Relaxed structures: amorphous SiO2/HfO2 with an oxide layer of 50% Be and 50% Li

Each slab has the added oxide between SiO2 below and HfO2 above. Learned potentials melted, quenched and relaxed it. DFT then relaxed only its middle, for up to 12 steps.

A slab (Be4Hf24Li4O102Si24), relaxed in r2SCAN:
158
Lattice="10.5 0 0 0 10.5 0 0 0 28" pbc="T T F"
O 0.8 4.905 5.481
O 2.121 7.28 5.465
O 0.813 2.128 5.827
O 10.127 7.461 5.836
O 3.674 9.359 5.77
O 4.831 1.484 5.875
O 3.021 3.514 5.942
Si 0.868 6.426 6.049
O 6.137 9.443 6.106
Si 1.425 3.586 6.23
O 0.05 10.174 6.239
Si 4.831 10.38 6.349
Si 3.241 7.932 6.437
Si 4.372 2.923 6.63
O 5.405 4.219 6.615
O 4.287 6.705 6.622
Si 9.913 8.779 6.79
O 6.742 6.724 6.858
Si 0.687 0.964 6.976
O 8.355 8.876 7.02
Si 6.857 8.357 7.102
Si 5.452 5.758 7.228
O 2.126 0.716 7.719
O 1.055 6.288 7.668
O 1.073 3.748 7.805
O 4.603 10.493 7.941
O 2.691 8.242 7.954
O 10.264 1.556 8.2
O 4.023 2.496 8.174
O 0.096 8.623 8.252
Si 3.498 0.993 8.571
Si 1.317 7.613 8.557
O 6.269 8.581 8.588
O 5.309 5.519 8.835
Si 0.381 2.865 8.959
O 7.723 0.596 9.093
O 9.32 3.128 9.573
Si 6.917 9.736 9.627
Si 8.53 1.722 10.018
O 3.288 0.651 10.125
O 1.474 7.307 10.138
O 1.367 2.957 10.215
Si 5.087 5.488 10.429
O 5.684 10.31 10.466
O 3.721 8.533 10.616
O 7.927 8.964 10.627
O 9.658 0.86 10.827
O 3.582 5.925 10.848
O 7.363 2.267 11.027
Si 4.186 10.041 10.957
O 5.37 4.004 11.06
Si 2.779 7.329 11.133
O 6.154 6.461 11.178
Be 1.11 3.895 11.285
Si 6.615 3.362 11.9
Si 7.921 8.797 12.247
Si 9.878 0.614 12.403
O 7.573 4.603 12.379
O 0.722 4.722 12.392
Si 7.076 6.157 12.481
O 4.048 10.317 12.512
O 8.287 7.211 12.565
O 2.417 7.476 12.702
O 0.912 0.527 12.884
Li 2.798 1.206 12.878
O 6.514 9.058 12.901
O 9.094 9.755 12.864
O 9.216 1.937 13.116
O 5.975 2.746 13.285
Be 5.195 9.644 13.449
O 2.798 3.77 13.717
Si 1.399 4.521 13.83
O 6.136 6.171 13.834
Li 4.505 4.357 14.049
Be 1.41 10.447 14.221
O 4.515 8.369 14.372
O 5.475 0.29 14.531
Si 5.878 1.844 14.654
Hf 2.439 7.667 14.682
O 2.588 0.678 14.839
O 1.35 5.904 14.777
O 0.897 9.068 14.817
O 0.404 3.673 14.865
Si 5.354 7.081 14.949
Hf 9.303 2.373 14.98
Li 2.853 2.614 15.208
O 4.016 6.15 15.291
O 7.353 1.785 15.393
O 9.788 0.644 15.64
O 4.709 2.376 15.6
Be 10.183 9.609 15.612
Hf 4.002 0.148 16.152
O 6.284 7.28 16.261
O 2.988 8.844 16.451
O 9.103 8.996 16.541
O 9.129 3.81 16.62
O 2.38 3.818 16.717
Hf 0.613 5.014 16.698
Hf 7.746 0.035 16.826
O 5.864 4.622 16.856
O 5.872 9.888 16.944
O 9.605 6.335 17.142
Hf 3.973 5.153 17.225
Hf 7.641 5.343 17.297
O 1.986 6.382 17.316
O 3.407 1.186 17.684
O 7.971 1.455 18.069
O 0.533 1.638 18.173
Hf 5.856 8.218 18.244
O 4.332 6.81 18.278
Hf 9.291 7.991 18.304
Hf 2.558 8.083 18.292
Hf 2.28 2.586 18.365
Hf 9.416 2.724 18.423
Li 5.909 3.095 18.508
O 7.483 6.858 18.55
O 0.555 4.201 18.661
O 0.647 8.776 18.681
O 7.713 9.353 18.681
O 3.975 3.943 18.809
O 7.77 4.125 18.825
O 4.153 9.252 18.862
O 2.383 2.862 20.439
O 5.88 2.863 20.44
O 9.382 2.858 20.443
O 2.383 8.11 20.454
O 5.881 8.111 20.455
O 9.382 8.107 20.453
O 2.383 0.136 20.642
O 5.886 0.136 20.644
O 9.383 0.131 20.647
O 2.382 5.388 20.639
O 5.888 5.388 20.644
O 9.385 5.386 20.64
Hf 0.633 4.273 20.924
Hf 4.134 4.276 20.924
Hf 7.635 4.274 20.928
Hf 0.634 9.521 20.938
Hf 4.133 9.523 20.938
Hf 7.632 9.521 20.94
Hf 2.384 1.612 22.024
Hf 5.884 1.612 22.025
Hf 9.384 1.607 22.026
Hf 2.384 6.855 22.034
Hf 5.885 6.857 22.035
Hf 9.385 6.854 22.034
O 0.636 2.902 22.395
O 4.13 2.904 22.395
O 7.629 2.901 22.397
O 0.634 8.149 22.41
O 4.132 8.149 22.41
O 7.629 8.148 22.411
O 0.634 0.464 22.456
O 4.134 0.465 22.455
O 7.634 0.462 22.46
O 0.633 5.708 22.455
O 4.133 5.709 22.454
O 7.639 5.707 22.458

A slab (Be4Hf24Li4O102Si24), relaxed in r2SCAN:
158
Lattice="10.5 0 0 0 10.5 0 0 0 28" pbc="T T F"
O 8.537 1.519 5.494
O 7.627 9.33 5.53
O 7.318 6.586 5.596
O 9.685 7.836 5.726
O 0.241 3.421 5.836
O 8.149 4.062 5.768
O 1.026 5.926 6
O 5.529 4.662 6.141
Si 7.677 0.293 6.224
Si 9.214 2.897 6.153
Si 8.112 7.9 6.16
Si 7.079 5.138 6.33
O 2.837 4.144 6.388
Si 1.261 4.443 6.637
Si 0.442 7.311 6.578
O 6.146 0.677 6.658
O 1.574 8.473 6.844
Si 4.309 4.074 7.066
O 4.557 2.524 7.378
O 8.451 0.153 7.642
O 9.367 2.627 7.751
O 7.882 7.853 7.781
O 7.405 5.312 7.922
Si 5.653 1.527 7.977
O 10.353 6.924 8.029
O 3.285 7.091 8.142
Si 2.449 8.462 8.228
O 0.984 4.418 8.257
Si 8.473 1.536 8.511
O 4.376 4.827 8.501
O 7.002 2.208 8.58
O 3.362 9.729 8.576
Si 7.291 6.694 8.77
O 5.745 7.101 8.918
Si 4.351 6.326 9.077
O 5.311 0.59 9.221
Si 10.379 7.934 9.358
O 1.365 8.547 9.403
O 9.256 9.091 9.49
Si 3.937 0.042 9.836
Si 0.524 4.155 9.781
O 9.03 1.127 9.993
O 9.456 4.341 9.979
O 3.042 1.356 10.096
O 7.881 6.365 10.231
O 1.014 2.777 10.478
O 3.834 6.203 10.603
Si 9.065 10.154 10.7
O 1.26 5.307 10.769
O 10.325 7.388 10.866
Si 8.378 4.993 11.029
O 4.078 9.551 11.081
Si 2.442 2.326 11.214
O 3.272 3.73 11.428
Si 2.8 5.278 11.417
O 7.331 3.991 11.635
O 7.753 9.989 11.63
O 10.316 9.971 11.735
Be 0.149 6.311 11.915
Be 0.107 8.484 12.029
Li 6.075 2.574 12.116
Li 0.264 1.239 12.223
O 9.338 5.504 12.307
O 4.963 1.144 12.39
O 2.048 1.584 12.564
Si 4.502 10.146 12.574
O 2.471 5.983 12.808
O 0.221 7.441 13.15
O 5.767 9.151 13.094
Si 7.275 9.733 13.175
Li 8.067 4.146 13.425
O 3.325 9.737 13.585
O 8.185 8.615 13.919
O 7.287 0.59 14.049
O 7.193 5.967 14.049
Be 2.018 1.855 14.1
Hf 9.05 6.825 14.108
O 0.949 2.984 14.279
Si 2.848 6.035 14.405
O 6.79 3.15 14.514
O 4.077 4.994 14.493
Li 5.613 8.02 14.804
O 9.472 4.824 14.965
O 3.146 7.487 14.96
Hf 5.932 4.982 15.121
Si 7.351 1.758 15.169
Si 0.504 4.206 15.16
O 1.529 5.458 15.19
O 2.552 1.048 15.301
O 8.92 1.842 15.55
Hf 3.16 9.45 15.523
O 5.076 9.497 15.884
O 9.648 7.129 16.042
O 5.563 6.665 16.231
O 6.529 1.53 16.588
Be 3.07 1.537 16.698
O 0.272 3.793 16.726
O 0.005 10.236 16.787
O 6.943 4.625 16.895
O 4.075 2.838 17.041
Hf 8.987 5.079 17.133
Hf 10.076 1.92 17.157
Hf 9.176 8.661 17.266
O 2.064 8.374 17.408
O 7.517 9.585 17.418
O 3.368 0.054 17.468
Hf 5.613 10.153 17.682
O 1.803 1.899 17.762
O 8.034 6.797 17.914
O 8.539 3.124 17.977
Hf 6.461 2.986 18.134
Hf 6.076 6.557 18.098
O 2.611 5.22 18.193
Hf 1.372 6.701 18.335
Hf 1.435 10.206 18.262
Hf 3.02 3.376 18.54
O 10.325 5.439 18.601
O 5.274 8.347 18.675
O 5.359 1.41 18.831
O 5.255 4.692 18.786
O 10.476 8.407 18.795
O 10.312 1.049 18.897
O 1.307 3.126 20.418
O 6.554 3.131 20.398
O 1.305 6.63 20.421
O 6.552 6.635 20.4
O 1.306 10.133 20.42
O 6.552 10.141 20.396
O 4.025 3.133 20.602
O 9.279 3.127 20.606
O 4.023 6.634 20.598
O 9.28 6.631 20.608
O 4.023 10.134 20.599
O 9.279 10.13 20.604
Hf 5.142 1.384 20.88
Hf 10.397 1.379 20.9
Hf 5.141 4.884 20.881
Hf 10.394 4.879 20.903
Hf 5.14 8.385 20.879
Hf 10.395 8.382 20.903
Hf 2.561 3.13 22
Hf 7.802 3.129 21.986
Hf 2.562 6.632 22.001
Hf 7.803 6.632 21.987
Hf 2.562 10.132 22.001
Hf 7.803 10.133 21.985
O 1.266 1.383 22.378
O 3.711 1.381 22.418
O 6.51 1.388 22.357
O 8.952 1.378 22.419
O 1.265 4.881 22.377
O 3.709 4.883 22.416
O 6.509 4.886 22.354
O 8.949 4.879 22.418
O 1.266 8.383 22.378
O 3.71 8.382 22.417
O 6.51 8.391 22.35
O 8.95 8.382 22.42

A slab (Be4Hf24Li4O102Si24), relaxed in r2SCAN:
158
Lattice="10.5 0 0 0 10.5 0 0 0 28" pbc="T T F"
O 0.289 7.352 5.481
O 8.168 8.371 5.479
O 7.539 0.433 5.639
O 5.524 9.154 5.61
O 8.546 5.795 5.688
O 2.95 8.216 5.685
O 7.878 3.098 6.014
Si 9.219 7.242 6.013
Si 7.068 9.426 6.081
O 3.415 0.221 6.341
Si 4.06 9.236 6.34
O 9.895 1.526 6.408
O 10.325 4.081 6.386
Si 1.636 7.568 6.407
Si 8.265 1.59 6.516
O 1.94 2.366 6.534
Si 8.732 4.411 6.507
Si 0.412 2.685 6.95
O 2.099 6.208 7.18
Si 2.875 1.327 7.385
O 9.375 7.399 7.631
O 1.203 8.597 7.597
O 7.112 9.356 7.713
O 4.313 8.902 7.891
O 4.19 2.051 8.031
O 7.849 1.303 8.095
O 8.316 4.594 8.051
O 9.588 9.929 8.344
Si 10.303 8.498 8.394
O 1.874 0.763 8.575
O 0.317 2.795 8.579
O 5.764 4.244 8.58
O 3.12 4.274 8.605
O 6.399 6.83 8.553
Si 2.657 5.803 8.654
Si 8.041 10.284 8.68
Si 7.002 5.28 8.831
Si 4.426 3.384 8.933
Si 5.061 7.79 8.903
O 3.954 6.67 9.11
Si 1.05 1.741 9.584
O 1.624 6.149 9.881
O 10.44 8.09 9.939
O 7.546 10.135 10.184
O 7.59 5.321 10.331
O 4.788 2.769 10.404
O 2.466 8.639 10.417
O 5.099 8.564 10.366
O 10.454 0.942 10.464
O 2.072 2.469 10.552
Si 1.284 7.552 10.675
O 3.843 0.254 11.195
Si 3.785 9.133 11.183
Si 4.59 1.645 11.552
Si 7.338 0.007 11.727
Si 8.15 5.256 11.821
Be 2.392 2.937 11.904
O 6.107 1.09 11.971
Si 10.246 0.983 12.083
O 9.707 4.931 12.091
O 8.584 0.903 12.268
O 0.991 7.538 12.253
Be 0.321 3.898 12.377
O 7.224 4.08 12.525
O 1.88 4.274 12.501
O 7.822 6.649 12.567
O 7.225 9.196 12.622
O 0.155 2.422 12.651
O 3.729 2.488 12.7
O 3.689 8.595 12.733
Li 7.447 2.226 12.847
O 0.446 10.255 12.789
Li 10.264 6.47 13.093
Be 0.355 8.774 13.117
Si 7.951 7.999 13.491
O 9.527 8.217 13.773
Si 6.56 4.162 14.013
Hf 3.111 4.425 14.044
O 5.213 5.03 14.113
Si 3.049 8.015 14.11
O 2.937 6.406 14.179
O 6.356 2.596 14.387
O 1.63 8.705 14.653
Li 5.646 6.828 14.887
O 7.16 7.855 14.861
O 7.763 4.718 14.967
O 1.462 4.025 15.139
Be 5.282 2.129 15.336
O 4.181 8.439 15.257
O 4.118 3.149 15.647
Li 7.955 8.87 16.157
O 10.327 0.676 16.433
O 5.558 0.944 16.381
Hf 0.881 9.507 16.36
O 9.889 5.853 16.678
O 6.084 5.868 16.795
Hf 4.689 9.584 16.77
O 2.746 10.454 16.822
Hf 0.881 4.386 16.892
Hf 8.045 4.815 16.854
O 2.86 5.287 16.988
O 9.591 8.671 17.099
Hf 4.689 4.311 17.179
O 9.458 3.401 17.347
O 6.517 8.863 17.433
O 6.651 3.409 17.488
O 1.39 8.037 17.742
O 1.371 2.743 17.936
Hf 9.946 1.57 18.098
O 4.237 8.096 18.115
Hf 6.185 1.607 18.248
Hf 9.979 7.132 18.202
Hf 2.776 1.373 18.3
Hf 2.782 6.754 18.35
Hf 6.12 7.162 18.311
O 4.334 2.786 18.408
O 8.05 6.171 18.596
O 8.048 0.876 18.651
O 4.605 0.284 18.77
O 1.023 0.367 18.846
O 0.986 5.683 18.792
O 4.59 5.673 18.862
O 2.791 1.659 20.432
O 6.287 1.656 20.431
O 9.79 1.654 20.431
O 2.783 6.907 20.427
O 6.29 6.904 20.428
O 9.792 6.904 20.429
O 2.789 4.381 20.622
O 6.29 4.379 20.622
O 9.79 4.376 20.618
O 2.79 9.633 20.623
O 6.289 9.629 20.62
O 9.79 9.628 20.62
Hf 1.041 0.249 20.914
Hf 4.54 0.249 20.915
Hf 8.04 0.246 20.913
Hf 1.039 5.498 20.911
Hf 4.539 5.496 20.91
Hf 8.041 5.496 20.911
Hf 2.789 2.913 22.015
Hf 6.289 2.911 22.014
Hf 9.79 2.912 22.013
Hf 2.788 8.161 22.011
Hf 6.289 8.162 22.01
Hf 9.79 8.161 22.011
O 1.04 1.621 22.386
O 4.54 1.622 22.387
O 8.039 1.62 22.383
O 1.037 4.063 22.44
O 4.539 4.063 22.44
O 8.041 4.062 22.441
O 1.039 6.87 22.384
O 4.535 6.871 22.378
O 8.041 6.87 22.381
O 1.038 9.312 22.441
O 4.54 9.311 22.44
O 8.039 9.311 22.44

A slab (Be4Hf24Li4O102Si24), relaxed in r2SCAN:
158
Lattice="10.5 0 0 0 10.5 0 0 0 27" pbc="T T F"
O 8.62 4.161 5.001
O 5.714 4.137 5.194
O 0.747 5.16 5.159
O 2.702 7.331 5.287
O 5.277 7.773 5.473
O 3.892 2.138 5.621
O 7.341 6.293 5.61
Si 7.195 4.681 5.672
Si 10.064 4.243 5.821
O 3.81 9.864 5.798
O 3.202 4.806 5.91
Si 2.022 5.938 5.876
Si 4.367 3.67 6.044
Si 3.845 8.242 6.041
O 0.061 2.708 6.17
Si 6.628 7.547 6.327
O 7.486 8.92 6.259
O 9.301 0.423 6.439
Si 3.911 0.792 6.579
Si 8.727 9.537 7.09
O 7.202 4.192 7.209
O 9.757 8.275 7.173
Si 9.943 1.676 7.294
O 9.688 4.899 7.272
O 1.394 6.51 7.259
O 2.667 0.768 7.59
O 5.21 1.019 7.575
O 4.679 3.568 7.633
O 3.847 7.892 7.645
O 6.277 7.185 7.894
Si 0.535 7.675 7.979
Si 8.517 4.153 8.129
O 8.979 2.593 8.246
O 1.433 8.998 8.223
O 0.371 0.977 8.426
O 8.257 10.079 8.541
Si 1.675 0.043 8.627
Si 5.148 2.332 8.562
Si 4.896 7.31 8.752
Li 1.179 5.374 8.993
O 6.597 2.435 9.326
O 4.688 5.837 9.345
O 8.417 4.936 9.536
O 0.22 7.093 9.481
O 4.005 2.092 9.692
O 0.262 3.883 9.685
O 4.526 8.309 10.025
O 2.313 0.166 10.092
Si 8.603 9.756 10.091
O 2.508 4.83 10.204
O 10.219 9.515 10.295
Be 1.592 3.665 10.395
Si 9.496 4.287 10.589
Si 7.393 2.036 10.709
Si 3.984 5.244 10.713
O 8.247 0.653 10.787
Si 3.011 1.465 10.813
Si 0.378 8.101 10.837
O 7.861 8.492 10.776
O 1.951 8.172 11.138
O 1.79 2.438 11.243
O 8.64 3.022 11.155
O 4.778 4.069 11.386
Si 3.586 8.035 11.368
O 10.128 5.072 11.831
O 3.835 6.494 11.754
Li 10.327 1.722 11.911
O 6.343 1.959 11.884
O 9.956 7.732 12.106
O 3.737 1.004 12.153
Be 5.737 3.33 12.264
Si 8.309 8.033 12.332
O 4.012 8.984 12.59
O 7.614 6.697 12.88
Li 6.754 0.632 13.165
O 8.015 9.323 13.228
Si 3.804 10.413 13.354
O 6.375 3.952 13.483
Hf 0.473 4.64 13.572
O 10.295 2.811 13.675
O 2.347 10.416 14.097
O 5.115 0.344 14.205
Hf 7.514 5.25 14.281
O 2.165 5.214 14.356
O 10.063 10.48 14.401
O 9.626 5.582 14.635
Be 8.474 9.935 14.577
Li 5.033 4.281 14.72
O 7.782 0.956 14.864
Si 1.061 10.309 15.083
Hf 9.525 1.881 15.291
O 6.251 5.595 15.638
O 8.341 3.725 15.86
O 1.022 8.947 15.902
O 7.674 9.227 15.908
O 0.944 1.168 15.995
O 3.946 3.551 16.006
Hf 6.071 10.47 16.011
O 4.58 9.191 16.082
O 0.751 3.75 16.256
Hf 2.607 5.049 16.3
Hf 9.882 5.279 16.663
O 4.044 6.261 16.98
Be 5.692 5.743 17.104
O 1.13 6.272 17.106
O 6.074 1.705 17.18
O 9.225 7.049 17.192
O 9.389 1.827 17.386
Hf 1.082 2.353 17.747
Hf 4.307 2.698 17.733
Hf 7.721 2.983 17.687
Hf 4.417 8.143 17.689
Hf 0.683 8.196 17.68
Hf 7.787 8.319 17.726
O 6.25 7.016 17.826
O 2.802 1.43 17.872
O 5.992 4.223 18.092
O 6.079 9.57 18.141
O 2.515 3.98 18.171
O 2.53 8.897 18.209
O 9.576 9.358 18.25
O 9.279 4.299 18.263
O 0.779 2.945 19.84
O 7.786 2.945 19.84
O 4.278 2.951 19.837
O 0.783 8.194 19.848
O 4.282 8.199 19.845
O 7.79 8.194 19.849
O 0.778 0.223 20.043
O 4.28 0.224 20.037
O 7.783 0.221 20.042
O 0.781 5.473 20.041
O 4.282 5.477 20.033
O 7.783 5.474 20.037
Hf 2.532 4.363 20.321
Hf 6.031 4.364 20.321
Hf 9.532 4.36 20.326
Hf 2.529 9.611 20.33
Hf 6.03 9.612 20.329
Hf 9.532 9.609 20.334
Hf 0.779 1.7 21.428
Hf 4.279 1.7 21.422
Hf 7.78 1.698 21.426
Hf 0.782 6.946 21.432
Hf 4.284 6.947 21.427
Hf 7.785 6.945 21.431
O 2.529 2.995 21.796
O 6.028 2.994 21.792
O 9.53 2.994 21.801
O 2.535 5.8 21.849
O 6.032 5.801 21.848
O 2.53 8.243 21.804
O 6.033 8.243 21.801
O 9.535 8.241 21.81
O 2.53 0.554 21.852
O 6.028 0.554 21.85
O 9.528 0.552 21.856
O 9.531 5.799 21.853

A slab (Be4Hf24Li4O102Si24), relaxed in r2SCAN:
158
Lattice="10.5 0 0 0 10.5 0 0 0 27" pbc="T T F"
O 3.919 6.022 5.044
O 6.755 5.609 5.054
O 9.316 6.219 5.061
O 10.026 8.776 5.06
O 8.464 3.611 5.228
O 1.366 6.71 5.226
O 8.96 0.891 5.443
Si 8.218 5.173 5.627
Si 10.4 7.28 5.628
O 2.693 2.35 5.741
Si 5.292 5.45 5.727
O 5.055 3.831 5.795
O 0.951 0.298 5.908
Si 9.948 10.167 5.911
Si 8.991 2.382 6.147
Si 2.692 6.386 6.078
O 4.995 1.237 6.435
Si 4.161 2.634 6.412
O 0.071 2.704 6.42
Si 1.38 1.749 6.506
O 3.12 7.67 6.972
O 5.299 9.043 7.046
O 5.401 6.365 7.094
O 2.547 5.173 7.171
O 8.339 5.241 7.246
O 10.437 7.407 7.259
O 9.418 9.768 7.409
O 8.08 2.36 7.501
Si 5.199 0.071 7.561
Si 4.609 7.704 7.629
O 3.86 3.095 7.935
O 1.715 1.569 8.07
O 6.625 0.3 8.269
Si 9.597 8.398 8.259
O 3.906 0.121 8.54
Si 3.162 4.442 8.499
O 8.208 7.57 8.528
Si 8.342 5.941 8.687
Si 7.689 1.392 8.763
Si 2.978 1.343 9.025
O 4.774 7.616 9.231
O 9.806 5.505 9.298
O 4.249 5.131 9.448
O 1.796 4.507 9.453
O 10.479 8.838 9.49
O 8.947 0.752 9.584
O 7.256 5.248 9.626
O 7.072 2.067 10.164
Si 0.608 5.372 10.238
Si 4.541 6.456 10.409
O 3.195 1.832 10.464
O 0.925 6.876 10.77
Si 8.539 1.584 10.958
O 9.456 2.893 10.958
Si 0.479 8.441 10.981
Li 5.154 2.12 11.088
Si 7.291 5.729 11.198
O 8.061 7.131 11.167
O 3.417 7.069 11.339
O 5.711 5.978 11.443
Be 3.237 8.588 11.383
O 1.823 9.252 11.358
O 4.329 9.641 11.556
O 0.367 4.711 11.716
Li 2.879 0.399 11.765
O 9.761 8.811 11.981
O 6.976 9.309 12.031
O 8.101 4.721 12.164
Si 9.541 3.893 12.252
Si 8.226 8.292 12.32
O 8.594 0.918 12.381
O 5.576 1.118 12.611
Si 5.567 9.978 12.564
Li 1.649 5.969 12.83
O 4.641 3.482 13.482
Be 5.693 2.334 13.581
O 9.714 3.148 13.637
O 8.194 7.58 13.736
O 0.277 6.445 14.008
O 5.154 9.32 13.984
O 3.106 5.804 14.183
Hf 8.757 1.361 14.351
O 7.008 2.498 14.434
Li 3.968 7.665 14.424
Be 9.323 6.84 14.466
Si 3.961 4.472 14.562
O 7.699 10.296 14.786
O 10.485 1.052 15.475
O 2.946 3.651 15.571
Hf 1.187 6.502 15.747
O 2.474 8.233 15.748
O 5.115 4.769 15.765
O 8.823 6.253 15.847
Hf 6.131 9.616 15.75
O 5.147 7.691 15.93
O 10.469 8.232 15.875
O 2.42 0.943 15.961
O 5.23 1.004 15.974
O 0.456 4.519 16.123
Hf 1.221 2.647 16.287
Hf 6.571 2.568 16.406
Hf 1.149 9.837 16.352
Hf 6.71 6.321 16.575
O 7.41 8.357 16.716
O 7.494 4.285 16.758
O 8.06 1.497 16.978
O 2.729 6.121 17.238
Hf 9.322 4.791 17.405
Hf 3.779 7.95 17.416
Hf 3.794 0.937 17.456
Hf 3.792 4.439 17.466
Hf 9.187 7.954 17.462
O 10.234 2.679 17.845
O 2.542 2.754 17.836
O 2.588 9.718 17.798
O 5.128 9.706 17.774
O 5.163 2.794 17.894
O 0.09 6.414 17.858
O 10.276 9.834 17.881
Be 9.234 1.408 17.973
O 5.191 6.192 17.979
O 7.985 6.324 18.136
O 4.025 1.038 19.564
O 9.275 1.043 19.562
O 4.029 4.539 19.565
O 9.278 4.544 19.563
O 4.031 8.044 19.567
O 9.282 8.036 19.565
O 1.3 1.038 19.758
O 6.55 1.039 19.761
O 1.304 4.539 19.76
O 6.553 4.54 19.759
O 1.309 8.038 19.758
O 6.556 8.037 19.76
Hf 0.186 2.789 20.045
Hf 5.435 2.789 20.048
Hf 0.188 6.289 20.049
Hf 5.439 6.288 20.049
Hf 0.189 9.787 20.045
Hf 5.437 9.787 20.049
Hf 2.771 1.037 21.147
Hf 8.02 1.039 21.146
Hf 2.771 4.536 21.148
Hf 8.023 4.539 21.148
Hf 2.774 8.037 21.15
Hf 8.025 8.037 21.149
O 4.062 2.788 21.517
O 9.313 2.791 21.514
O 4.066 6.286 21.518
O 9.317 6.288 21.52
O 4.066 9.789 21.522
O 9.315 9.79 21.513
O 1.622 2.786 21.574
O 6.872 2.79 21.575
O 1.625 6.288 21.578
O 6.876 6.288 21.577
O 1.624 9.786 21.574
O 6.875 9.787 21.575

A slab (Be4Hf24Li4O102Si24), relaxed in r2SCAN:
158
Lattice="10.5 0 0 0 10.5 0 0 0 28" pbc="T T F"
O 10.09 9.16 5.492
O 9.346 1.275 5.576
O 10.116 6.56 5.561
O 9.196 4.045 5.707
O 2.081 8.043 5.801
Si 0.441 7.893 6.073
O 7.469 5.895 6.242
Si 9.2 10.285 6.268
Si 9.087 5.543 6.353
O 4.703 9.292 6.392
O 7.614 9.796 6.364
Si 9.341 2.633 6.497
O 4.55 5.86 6.548
O 5.853 1.203 6.558
Si 3.198 8.731 6.873
Si 6.062 10.117 6.903
O 5.995 3.833 7.019
Si 6.083 5.442 7.015
O 0.166 2.857 7.399
Si 6.465 2.39 7.501
O 8.076 2.392 7.476
O 2.293 9.936 7.468
Si 3.392 6.002 7.75
O 0.282 7.858 7.715
O 10.027 10.475 7.673
O 1.754 5.787 7.816
O 9.614 5.577 7.929
O 3.493 7.612 8.026
Si 1.002 10.329 8.367
O 6.267 6.156 8.458
Si 0.398 6.431 8.525
O 6.15 9.936 8.52
O 3.85 4.76 8.719
O 1.461 1.271 8.949
Si 0.568 2.601 8.941
O 6.029 2.026 9.019
O 1.456 3.768 9.584
O 1.004 9.303 9.606
Si 6.276 0.568 9.704
O 9.811 2.191 9.925
Si 2.919 4.317 10.04
Si 6.513 6.163 10.031
O 0.495 6.521 10.083
O 7.764 0.544 10.333
O 8.103 5.938 10.366
O 3.724 3.091 10.74
O 6.073 7.588 10.689
O 5.068 0.651 10.811
O 5.703 5.044 10.863
Si 9.137 1.132 10.968
O 2.514 5.519 11.129
Si 0.954 9.469 11.182
O 10.081 10.346 11.465
Si 4.617 2.029 11.558
Be 6.458 4.09 11.705
Si 1.042 6.38 11.691
O 2.149 10.454 11.664
Si 8.519 5.774 11.935
O 1.129 8.042 11.937
O 5.969 2.715 12.179
O 10.085 5.766 12.206
Si 6.413 7.845 12.254
O 8.943 1.863 12.389
O 7.815 4.375 12.431
O 6.716 9.374 12.498
Li 3.638 6.008 12.653
O 7.687 6.94 12.726
O 3.733 1.685 12.896
Si 2.828 0.325 13.075
O 5.049 7.367 13.173
Li 10.237 0.674 13.292
O 1.738 6.029 13.38
O 3.929 9.706 13.394
Hf 7.63 2.678 13.731
Be 6.687 9.995 13.836
O 1.711 0.549 14.169
O 7.237 0.803 14.306
Si 4.529 8.505 14.256
Li 4.301 2.953 14.488
O 0.004 4.259 14.586
Si 1.433 5.014 14.613
O 6.225 3.673 14.803
O 2.752 4.085 14.846
O 5.939 9.065 14.928
O 9.828 0.039 14.985
Be 0.77 0.148 15.29
Be 8.526 0.726 15.352
O 3.468 8.126 15.386
O 8.69 2.447 15.494
O 1.276 5.481 16.338
Hf 9.864 3.744 16.444
O 4.486 2.749 16.618
O 4.561 0.086 16.713
O 7.972 0.09 16.723
O 1.152 2.711 16.687
Hf 6.166 4.055 16.719
O 8.12 4.893 16.74
O 4.545 5.302 16.7
O 1.333 10.322 16.721
Hf 2.84 3.848 16.949
Hf 6.349 9.36 16.939
Hf 3.062 9.227 17.073
Li 9.659 9.303 17.148
O 7.42 7.771 17.225
O 4.877 8.274 17.793
O 9.942 7.534 17.88
O 9.699 2.431 18.092
O 6.521 2.515 18.068
O 2.546 7.61 18.141
Hf 1.054 1.26 18.209
Hf 4.607 1.397 18.225
Hf 8.25 6.318 18.19
Hf 0.965 6.396 18.207
Hf 8.145 1.244 18.339
Hf 4.424 6.455 18.299
O 2.833 2.408 18.485
O 2.789 5.11 18.677
O 9.944 5.054 18.664
O 6.299 5.425 18.652
O 6.333 10.473 18.743
O 2.898 10.429 18.761
O 9.864 10.488 18.755
O 1.09 1.101 20.371
O 4.601 1.096 20.375
O 8.101 1.1 20.373
O 1.085 6.349 20.368
O 4.601 6.346 20.37
O 8.089 6.351 20.371
O 1.09 3.825 20.562
O 4.593 3.82 20.56
O 8.091 3.824 20.564
O 1.096 9.075 20.558
O 4.598 9.072 20.563
O 8.097 9.074 20.568
Hf 2.842 4.939 20.849
Hf 6.342 4.943 20.854
Hf 9.839 4.943 20.852
Hf 2.846 10.191 20.855
Hf 6.349 10.191 20.857
Hf 9.846 10.195 20.855
Hf 1.093 7.609 21.948
Hf 1.091 2.358 21.953
Hf 4.594 2.358 21.954
Hf 8.093 2.358 21.954
Hf 4.595 7.605 21.952
Hf 8.095 7.606 21.956
O 2.843 1.067 22.322
O 6.35 1.067 22.326
O 9.846 1.067 22.329
O 2.843 6.316 22.314
O 6.344 6.316 22.328
O 9.84 6.317 22.324
O 2.842 3.507 22.38
O 6.339 3.509 22.383
O 9.841 3.51 22.381
O 2.843 8.756 22.38
O 6.343 8.758 22.385
O 9.849 8.758 22.381
